Relaxed surfaces of CuCo5Se8 (F-43m)

Miller indices refer to the conventional cell with roughly a = 9.9 Å. A slab's termination, or an adsorbate's site, needn't be the most stable one. Unless it was free, the lattice is the bulk crystal's, which may come from another functional.

A (210) slab (25 Co, 5 Cu and 40 Se atoms, net moment 7.1 μB), relaxed in r2SCAN with the first 29 atoms held:
70
Lattice="9.963 0 0 -4.9815 11.139 0 0 0 26.69" pbc="T T F"
Co 2.491 1.114 11.117
Se -1.135 4.963 11.526
Se 1.368 10.747 11.619
Co 1.254 5.017 11.686
Se -3.847 10.434 11.724
Co 3.727 10.594 11.67
Se 3.613 5.068 11.839
Cu 0 8.911 12.231
Se 8.595 1.616 12.623
Se 6.116 7.389 12.739
Co 6.236 1.667 12.776
Se 1.368 7.075 12.843
Co 3.727 7.228 12.792
Se 3.847 1.72 12.937
Co -2.491 5.57 13.345
Se 1.368 4.064 13.847
Se 3.847 9.419 13.753
Co 3.727 3.911 13.898
Co -3.727 9.472 13.914
Se 6.116 3.75 13.951
Se -1.368 9.523 14.067
Cu 0 2.228 14.459
Se 3.613 6.071 14.851
Co 3.727 0.545 15.02
Se 6.116 0.705 14.966
Co 1.254 6.122 15.004
Se 1.368 0.392 15.071
Se -1.135 6.176 15.164
Co 2.491 10.025 15.573
Se 3.935 7.703 7.018
Se -1.457 7.332 7.374
Co 6.177 7.881 7.698
Cu 4.078 9.755 8.113
Se 1.036 9.668 8.26
Co -1.298 9.39 8.497
Se -3.557 9.939 8.634
Co 2.43 7.847 8.825
Se 3.903 0.509 9.281
Se 6.398 6.29 9.388
Se 8.532 0.548 9.469
Se 1.081 6.07 9.514
Co -1.223 6.307 9.542
Co 6.19 0.452 9.558
Cu 5.216 4.544 10.306
Se 6.403 2.598 10.52
Se 1.108 2.914 10.517
Se -1.384 8.347 10.49
Co -3.712 8.401 10.524
Co -1.193 2.731 10.644
Se 3.821 8.396 10.725
Se 3.825 2.735 15.98
Co -1.223 8.431 16.025
Co 6.243 2.756 16.173
Se 8.571 2.787 16.206
Se 1.082 8.24 16.152
Se -3.577 8.561 16.178
Cu 5.192 6.621 16.392
Co -1.203 4.827 17.128
Se -1.395 10.508 17.128
Co -3.758 10.705 17.138
Se 1.096 5.059 17.167
Se 6.42 4.891 17.264
Se 3.874 10.644 17.415
Co 2.461 3.288 17.876
Se 6.323 1.323 18.117
Co 8.62 1.735 18.176
Se 1.031 1.489 18.425
Co 6.194 3.371 18.979
Se -1.45 3.831 19.291
Se 4.026 3.538 19.538
